Relaxed crystal structures

Zr3NiSi3 (C2/m), relaxed in r2SCAN:
{"group": "C2/m", "cell": {"a": 9.854, "b": 3.853, "c": 12.945, "beta": 110.13}, "sites": [["Zr", "4i", 0.0219, 0, 0.3786], ["Zr", "4i", 0.2472, 0, 0.227], ["Zr", "4i", 0.8938, 0, 0.0796], ["Ni", "4i", 0.7391, 0, 0.3974], ["Si", "4i", 0.3621, 0, 0.4567], ["Si", "4i", 0.5357, 0, 0.2353], ["Si", "4i", 0.6139, 0, 0.076]]}

Zr2NiRuSi2 (Pmc21), relaxed in r2SCAN:
{"group": "Pmc2_1", "cell": {"a": 3.889, "b": 7.306, "c": 6.543}, "sites": [["Zr", "2a", 0, 0.9385, 0.018], ["Zr", "2b", 0.5, 0.562, 0.988], ["Ni", "2a", 0, 0.3172, 0.1541], ["Ru", "2b", 0.5, 0.1869, 0.8615], ["Si", "2a", 0, 0.3632, 0.7803], ["Si", "2b", 0.5, 0.1387, 0.2253]]}

Zr8Ni7RuSi8 (Pm), relaxed in r2SCAN:
{"group": "Pm", "cell": {"a": 6.492, "b": 7.626, "c": 7.28, "beta": 90.16}, "sites": [["Zr", "1a", 0.0152, 0, 0.1869], ["Zr", "1a", 0.5168, 0, 0.3118], ["Ru", "1a", 0.1394, 0, 0.5674], ["Ni", "1a", 0.6407, 0, 0.9394], ["Si", "1a", 0.7725, 0, 0.6146], ["Si", "1a", 0.2781, 0, 0.8912], ["Zr", "1b", 0.0128, 0.5, 0.1873], ["Zr", "1b", 0.5149, 0.5, 0.3128], ["Ni", "1b", 0.1389, 0.5, 0.5605], ["Ni", "1b", 0.6412, 0.5, 0.9385], ["Si", "1b", 0.7752, 0.5, 0.6098], ["Si", "1b", 0.2788, 0.5, 0.8926], ["Zr", "2c", 0.9865, 0.2521, 0.8137], ["Zr", "2c", 0.4831, 0.2499, 0.6877], ["Ni", "2c", 0.8548, 0.25, 0.4368], ["Ni", "2c", 0.3582, 0.2492, 0.0632], ["Si", "2c", 0.2249, 0.253, 0.3872], ["Si", "2c", 0.7235, 0.2501, 0.1111]]}

TiNbCoNiSi2 (Pmc21), relaxed in r2SCAN:
{"group": "Pmc2_1", "cell": {"a": 3.638, "b": 6.985, "c": 6.171}, "sites": [["Nb", "2a", 0, 0.9304, 0.024], ["Ti", "2b", 0.5, 0.5688, 0.9823], ["Ni", "2a", 0, 0.3164, 0.1454], ["Co", "2b", 0.5, 0.1936, 0.865], ["Si", "2a", 0, 0.3681, 0.7734], ["Si", "2b", 0.5, 0.1298, 0.2299]]}

Nb3Co2NiSi3 (Pnma), relaxed in r2SCAN:
{"group": "Pnma", "cell": {"a": 6.212, "b": 10.92, "c": 7.034}, "sites": [["Nb", "4c", 0.0199, 0.25, 0.1777], ["Nb", "8d", 0.022, 0.5828, 0.1786], ["Ni", "4c", 0.1442, 0.25, 0.5624], ["Co", "8d", 0.1409, 0.5822, 0.5627], ["Si", "4c", 0.776, 0.25, 0.6158], ["Si", "8d", 0.7759, 0.5829, 0.6199]]}

TiNb2Co2NiSi3 (Pnma), relaxed in r2SCAN:
{"group": "Pnma", "cell": {"a": 6.188, "b": 10.903, "c": 6.993}, "sites": [["Ti", "4c", 0.0165, 0.25, 0.1837], ["Nb", "8d", 0.0219, 0.5835, 0.1795], ["Ni", "4c", 0.1428, 0.25, 0.5595], ["Co", "8d", 0.1386, 0.5819, 0.5641], ["Si", "4c", 0.7725, 0.25, 0.6101], ["Si", "8d", 0.773, 0.5834, 0.6219]]}

Nb2FeNiSi2 (Pmc21), relaxed in r2SCAN:
{"group": "Pmc2_1", "cell": {"a": 3.63, "b": 7.118, "c": 6.286}, "sites": [["Nb", "2a", 0, 0.9261, 0.022], ["Nb", "2b", 0.5, 0.5708, 0.9766], ["Ni", "2a", 0, 0.3127, 0.1462], ["Fe", "2b", 0.5, 0.1842, 0.8607], ["Si", "2a", 0, 0.3717, 0.7744], ["Si", "2b", 0.5, 0.1304, 0.2273]]}

TiNb2Co2NiSi3 (P21/c), relaxed in r2SCAN:
{"group": "P2_1/c", "cell": {"a": 10.913, "b": 6.99, "c": 6.19, "beta": 89.96}, "sites": [["Ti", "4e", 0.0853, 0.1815, 0.0197], ["Nb", "4e", 0.4175, 0.1815, 0.0191], ["Nb", "4e", 0.7486, 0.1802, 0.021], ["Ni", "4e", 0.0832, 0.5604, 0.1422], ["Co", "4e", 0.4155, 0.5636, 0.14], ["Co", "4e", 0.7512, 0.5646, 0.1382], ["Si", "4e", 0.0833, 0.6178, 0.7703], ["Si", "4e", 0.4164, 0.6144, 0.7757], ["Si", "4e", 0.7503, 0.6211, 0.7729]]}

TiNb2Co2NiSi3 (P3m1), relaxed in r2SCAN:
{"group": "P3m1", "cell": {"a": 3.947, "c": 9.668}, "sites": [["Ti", "1a", 0, 0, 0], ["Co", "1a", 0, 0, 0.2446], ["Si", "1a", 0, 0, 0.4951], ["Nb", "1c", "2/3", "1/3", 0.3275], ["Co", "1c", "2/3", "1/3", 0.5804], ["Si", "1c", "2/3", "1/3", 0.8324], ["Nb", "1b", "1/3", "2/3", 0.662], ["Ni", "1b", "1/3", "2/3", 0.9145], ["Si", "1b", "1/3", "2/3", 0.1615]]}
